Relaxed point defects in Ba4Bi2Se (I-42d)

Each is one defect in a periodic cell, named by the atoms that it adds and removes. Nearby atoms may have rearranged, and its site needn't be the most stable one. Unless it was free, the lattice is the bulk crystal's, which may come from another functional.

One Se vacancy (Ba48Bi24Se11), relaxed in r2SCAN:
83
Lattice="10.4475 0 0 0 -10.4475 0 0 0 -31.6182" pbc="T T T"
Ba 7.083 -9.69 -31.043
Ba 3.364 -0.757 -31.043
Bi 3.894 -7.837 -30.297
Bi 6.553 -2.611 -30.297
Ba 7.173 -5.96 -29.548
Ba 3.275 -4.488 -29.548
Se 0 -5.224 -29.007
Ba 0.743 -8.459 -28.342
Ba 9.705 -1.988 -28.342
Bi 7.839 -9.136 -27.668
Bi 2.609 -1.312 -27.668
Ba 4.501 -8.499 -26.915
Ba 5.947 -1.949 -26.915
Se 5.224 -5.224 -26.372
Ba 8.479 -5.956 -25.746
Ba 1.968 -4.492 -25.746
Bi 1.313 -7.826 -24.995
Bi 9.134 -2.621 -24.995
Ba 8.494 -9.722 -24.287
Ba 1.954 -0.725 -24.287
Se 5.224 0 -23.721
Ba 4.492 -7.185 -23.114
Ba 5.956 -3.262 -23.114
Bi 7.829 -6.537 -22.382
Bi 2.618 -3.91 -22.382
Ba 0.72 -7.174 -21.634
Ba 9.727 -3.273 -21.634
Se 0 0 -21.062
Ba 7.183 -9.72 -20.486
Ba 3.264 -0.728 -20.486
Bi 3.91 -7.838 -19.75
Bi 6.537 -2.609 -19.75
Ba 7.173 -5.951 -19.017
Ba 3.274 -4.497 -19.017
Se 0 -5.224 -18.446
Ba 0.729 -8.495 -17.856
Ba 9.718 -1.953 -17.856
Bi 7.837 -9.132 -17.123
Bi 2.611 -1.316 -17.123
Ba 4.497 -8.495 -16.388
Ba 5.951 -1.953 -16.388
Se 5.224 -5.224 -15.809
Ba 8.495 -5.951 -15.23
Ba 1.953 -4.497 -15.23
Bi 1.316 -7.837 -14.496
Bi 9.132 -2.611 -14.496
Ba 8.495 -9.718 -13.762
Ba 1.953 -0.729 -13.762
Se 5.224 0 -13.172
Ba 4.497 -7.173 -12.601
Ba 5.951 -3.274 -12.601
Bi 7.838 -6.537 -11.868
Bi 2.609 -3.91 -11.868
Ba 0.728 -7.183 -11.132
Ba 9.72 -3.264 -11.132
Se 0 0 -10.556
Ba 7.174 -9.727 -9.985
Ba 3.273 -0.72 -9.985
Bi 3.91 -7.829 -9.237
Bi 6.537 -2.618 -9.237
Ba 7.185 -5.956 -8.504
Ba 3.262 -4.492 -8.504
Se 0 -5.224 -7.897
Ba 0.725 -8.494 -7.332
Ba 9.722 -1.954 -7.332
Bi 7.826 -9.134 -6.624
Bi 2.621 -1.313 -6.624
Ba 4.492 -8.479 -5.872
Ba 5.956 -1.968 -5.872
Se 5.224 -5.224 -5.247
Ba 8.499 -5.947 -4.703
Ba 1.949 -4.501 -4.703
Bi 1.312 -7.839 -3.95
Bi 9.136 -2.609 -3.95
Ba 8.459 -9.705 -3.276
Ba 1.988 -0.743 -3.276
Se 5.224 0 -2.611
Ba 4.488 -7.173 -2.07
Ba 5.96 -3.275 -2.07
Bi 7.837 -6.553 -1.321
Bi 2.611 -3.894 -1.321
Ba 0.757 -7.083 -0.575
Ba 9.69 -3.364 -0.575
